Relaxed structures: CdInSbSe

In CdInSbSe, one Cd atom in 7 was replaced by Al, Zn or Ga. All runs used one cell of 28 atoms, in which the atoms and the lattice relaxed.

CdInSbSe (R3m), relaxed in LDA (VASP):
{"group": "R3m", "cell": {"a": 4.433, "c": 21.583}, "sites": [["Cd", "3a", 0, 0, 0.9946], ["In", "3a", 0, 0, 0.5015], ["Sb", "3a", 0, 0, 0.1222], ["Se", "3a", 0, 0, 0.6231]]}

Al substituting for Cd in CdInSbSe (R3m), 1 in 7, relaxed in r2SCAN (our DFT code):
{"group": "R3", "cell": {"a": 11.903, "c": 21.948}, "sites": [["Al", "3a", 0, 0, 0.0067], ["Cd", "9b", 0.0535, 0.8141, 0.6692], ["Cd", "9b", 0.1372, 0.4278, 0.0052], ["In", "3a", 0, 0, 0.4983], ["In", "9b", 0.0469, 0.814, 0.165], ["In", "9b", 0.1451, 0.4293, 0.5012], ["Sb", "3a", 0, 0, 0.8847], ["Sb", "9b", 0.0436, 0.8063, 0.5422], ["Sb", "9b", 0.142, 0.4269, 0.8784], ["Se", "3a", 0, 0, 0.3771], ["Se", "9b", 0.0437, 0.8261, 0.0408], ["Se", "9b", 0.1487, 0.431, 0.3792]]}

Al substituting for Cd in CdInSbSe (R3m), 1 in 7, relaxed in PBEsol (our DFT code):
{"group": "R3", "cell": {"a": 11.841, "c": 21.705}, "sites": [["Al", "3a", 0, 0, 0.993], ["Cd", "9b", 0.0433, 0.239, 0.6605], ["Cd", "9b", 0.1467, 0.7198, 0.9965], ["In", "3a", 0, 0, 0.5021], ["In", "9b", 0.0493, 0.2381, 0.1658], ["In", "9b", 0.1472, 0.7136, 0.5018], ["Sb", "3a", 0, 0, 0.1161], ["Sb", "9b", 0.0483, 0.2397, 0.788], ["Sb", "9b", 0.1397, 0.7102, 0.1241], ["Se", "3a", 0, 0, 0.6241], ["Se", "9b", 0.0509, 0.2357, 0.2884], ["Se", "9b", 0.1575, 0.7109, 0.6264]]}

Zn substituting for Cd in CdInSbSe (R3m), 1 in 7, relaxed in r2SCAN (our DFT code):
{"group": "R3", "cell": {"a": 11.896, "c": 21.735}, "sites": [["Cd", "9b", 0.0509, 0.8089, 0.6708], ["Cd", "9b", 0.1404, 0.4248, 0.0058], ["In", "3a", 0, 0, 0.4986], ["In", "9b", 0.0467, 0.8117, 0.1645], ["In", "9b", 0.1455, 0.4315, 0.5007], ["Sb", "3a", 0, 0, 0.8841], ["Sb", "9b", 0.0459, 0.8075, 0.5422], ["Sb", "9b", 0.1421, 0.428, 0.8773], ["Se", "3a", 0, 0, 0.3766], ["Se", "9b", 0.0447, 0.8207, 0.042], ["Se", "9b", 0.1459, 0.4301, 0.3783], ["Zn", "3a", 0, 0, 0.0061]]}

Zn substituting for Cd in CdInSbSe (R3m), 1 in 7, relaxed in PBEsol (our DFT code):
{"group": "R3", "cell": {"a": 11.792, "c": 21.674}, "sites": [["Cd", "9b", 0.0508, 0.8089, 0.6713], ["Cd", "9b", 0.1407, 0.4249, 0.0064], ["In", "3a", 0, 0, 0.4978], ["In", "9b", 0.0467, 0.8117, 0.1637], ["In", "9b", 0.1456, 0.4316, 0.4997], ["Sb", "3a", 0, 0, 0.8847], ["Sb", "9b", 0.0459, 0.8075, 0.543], ["Sb", "9b", 0.1421, 0.428, 0.8782], ["Se", "3a", 0, 0, 0.3761], ["Se", "9b", 0.0448, 0.8204, 0.0415], ["Se", "9b", 0.1458, 0.4299, 0.3777], ["Zn", "3a", 0, 0, 0.0067]]}

Ga substituting for Cd in CdInSbSe (R3m), 1 in 7, relaxed in r2SCAN (our DFT code):
{"group": "R3", "cell": {"a": 11.948, "c": 21.821}, "sites": [["Cd", "9b", 0.0486, 0.8095, 0.6709], ["Cd", "9b", 0.1406, 0.4278, 0.0058], ["Ga", "3a", 0, 0, 0.0066], ["In", "3a", 0, 0, 0.4986], ["In", "9b", 0.047, 0.8113, 0.1652], ["In", "9b", 0.1433, 0.4286, 0.5002], ["Sb", "3a", 0, 0, 0.8819], ["Sb", "9b", 0.0458, 0.808, 0.5426], ["Sb", "9b", 0.1425, 0.4283, 0.8774], ["Se", "3a", 0, 0, 0.3769], ["Se", "9b", 0.0461, 0.8174, 0.0421], ["Se", "9b", 0.145, 0.4308, 0.3779]]}

Ga substituting for Cd in CdInSbSe (R3m), 1 in 7, relaxed in PBEsol (our DFT code):
{"group": "R3", "cell": {"a": 11.856, "c": 21.673}, "sites": [["Cd", "9b", 0.0499, 0.8103, 0.6711], ["Cd", "9b", 0.1398, 0.4277, 0.0063], ["Ga", "3a", 0, 0, 0.0057], ["In", "3a", 0, 0, 0.4983], ["In", "9b", 0.0468, 0.812, 0.1649], ["In", "9b", 0.1429, 0.4277, 0.5002], ["Sb", "3a", 0, 0, 0.8818], ["Sb", "9b", 0.0449, 0.8074, 0.5431], ["Sb", "9b", 0.1424, 0.4282, 0.8782], ["Se", "3a", 0, 0, 0.3762], ["Se", "9b", 0.0458, 0.8188, 0.0413], ["Se", "9b", 0.146, 0.4308, 0.3775]]}

Ga substituting for Cd in CdInSbSe (R3m), 1 in 7, relaxed in LDA (VASP):
{"group": "R3", "cell": {"a": 11.738, "c": 21.464}, "sites": [["Cd", "9b", 0.0456, 0.2391, 0.6604], ["Cd", "9b", 0.1435, 0.7164, 0.9956], ["Ga", "3a", 0, 0, 0.9943], ["In", "3a", 0, 0, 0.5018], ["In", "9b", 0.0486, 0.2389, 0.1664], ["In", "9b", 0.1452, 0.7134, 0.5018], ["Sb", "3a", 0, 0, 0.118], ["Sb", "9b", 0.0475, 0.2385, 0.7883], ["Sb", "9b", 0.1407, 0.7115, 0.1235], ["Se", "3a", 0, 0, 0.624], ["Se", "9b", 0.0484, 0.2358, 0.2892], ["Se", "9b", 0.1521, 0.7124, 0.6255]]}
